Relaxed structures from a DFT study of the aqueous equilibrium [Au(H2O)4]³⁺ + C3H3N2⁻ ⇌ [Au(C3H4N2)(OH)(H2O)2]²⁺ + H2O; ligand, in any protonation state: imidazole

They can include metastable forms and fragments. Learned potentials proposed many of the starting structures.

A dissolved species (1 Au, 3 C, 9 H, 2 N and 3 O atoms, charge +2, singlet), relaxed in B3LYP-D4 in a continuum of water:
18
pbc="F F F"
Au 0.066 1.215 -0.645
C 0.609 -2.633 0.773
C 1.084 -1.473 0.226
N -0.002 -0.627 0.071
C -1.105 -1.247 0.506
N -0.749 -2.461 0.935
H 1.116 -3.551 1.057
H 2.091 -1.183 -0.062
H -2.113 -0.841 0.512
O 0.34 2.051 1.238
O 0.212 3.124 -1.414
O -0.188 0.58 -2.462
H 1.156 1.734 1.673
H -0.316 -0.385 -2.436
H -0.195 3.206 -2.299
H -1.396 -3.15 1.32
H -0.219 3.792 -0.845
H -0.392 1.849 1.853

A dissolved species (1 Au, 3 C, 9 H, 2 N and 3 O atoms, charge +2, singlet), relaxed in B3LYP-D4 in a continuum of water:
18
pbc="F F F"
Au -0.925 -0.486 -0.899
C 1.686 1.623 1.519
C 1.052 1.414 0.325
N 0.22 0.32 0.498
C 0.338 -0.126 1.753
N 1.223 0.653 2.382
H 2.415 2.369 1.821
H 1.121 1.946 -0.62
H -0.188 -0.972 2.19
O -2.145 -1.347 -2.322
O 0.583 -1.764 -1.538
O -2.427 0.645 -0.412
H 1.505 0.537 3.356
H -2.888 -0.769 -2.588
H -1.664 -1.579 -3.141
H 0.83 -2.416 -0.852
H 1.407 -1.293 -1.775
H -2.144 1.244 0.302

A dissolved species (1 Au, 3 C, 9 H, 2 N and 3 O atoms, charge +2, singlet), relaxed in B3LYP-D4 in a continuum of water:
18
pbc="F F F"
Au 0.768 -0.836 -0.766
C -1.053 1.667 1.977
C -0.245 0.61 1.661
N -0.201 0.537 0.278
C -0.956 1.514 -0.236
N -1.477 2.206 0.781
H -1.355 2.075 2.937
H 0.295 -0.087 2.296
H -1.12 1.715 -1.292
O -0.469 -2.36 -0.084
O 1.971 0.486 -1.523
O 1.812 -2.281 -1.806
H 1.232 -2.82 -2.38
H -0.168 -2.726 0.771
H 1.962 1.275 -0.952
H 2.499 -1.896 -2.385
H -2.097 3.01 0.675
H -1.399 -2.089 0.048

A dissolved species (1 Au, 3 C, 9 H, 2 N and 3 O atoms, charge +2, singlet), relaxed in B3LYP-D4 in a continuum of water:
18
pbc="F F F"
Au -0.394 0.75 -0.98
C 0.543 -1.881 2.072
C -0.351 -1.128 1.361
N 0.365 -0.498 0.356
C 1.65 -0.854 0.446
N 1.773 -1.691 1.48
H 0.408 -2.528 2.934
H -1.421 -0.991 1.486
H 2.458 -0.524 -0.204
O -1.133 2.069 -2.38
O 0.204 -0.371 -2.449
O -1.023 1.998 0.56
H 0.226 -1.294 -2.137
H -1.999 2.445 -2.129
H -1.997 2.05 0.615
H -1.254 1.649 -3.255
H 2.652 -2.115 1.779
H -0.706 2.916 0.444

A dissolved species with 12 outer waters (1 Au, 3 C, 33 H, 2 N and 15 O atoms, charge +2, singlet), relaxed in B3LYP-D4 in a continuum of water:
54
pbc="F F F"
Au 1.082 -1.758 0.369
C 3.576 -2.345 3.652
C 3.075 -1.573 2.64
N 2.146 -2.341 1.959
C 2.08 -3.542 2.535
N 2.937 -3.562 3.563
H 4.323 -2.135 4.413
H 3.305 -0.552 2.351
H 1.443 -4.368 2.229
O 0.05 -1.146 -1.256
O 1.293 -3.581 -0.334
O 0.923 0.094 1.209
H 0.853 -3.613 -1.209
H -0.87 -0.659 -1.027
H -0.04 0.303 1.474
H -0.116 -1.913 -1.905
H 3.083 -4.361 4.18
H 1.249 0.853 0.59
O -1.519 0.619 1.846
H -1.846 0.043 2.582
H -1.645 1.563 2.116
O -2.053 0.088 -0.758
H -1.914 0.948 -1.228
H -1.981 0.302 0.206
O 1.723 2.036 -0.248
H 1.588 1.754 -1.182
H 1.039 2.734 -0.105
O -1.771 3.28 2.326
H -2.71 3.598 2.29
H -1.404 3.625 3.154
O 1.197 -2.582 -5.052
H 1.224 -1.598 -5.177
H 0.799 -2.933 -5.864
O 0.931 1.065 -2.75
H 0.726 0.222 -2.292
H 0.096 1.581 -2.665
O -1.386 2.416 -2.039
H -2.01 2.92 -2.583
H -1.084 3.027 -1.321
O 1.262 0.136 -5.309
H 2.113 0.458 -5.643
H 1.172 0.529 -4.404
O -4.354 4.121 2.186
H -4.516 4.683 1.411
H -4.976 3.383 2.084
O -2.341 -1.057 3.839
H -1.598 -1.593 4.159
H -2.989 -1.708 3.524
O -0.108 -3.19 -2.803
H -0.982 -3.556 -3.009
H 0.337 -2.996 -3.677
O -0.355 3.82 0.062
H -0.865 3.692 0.902
H -0.191 4.773 -0.009
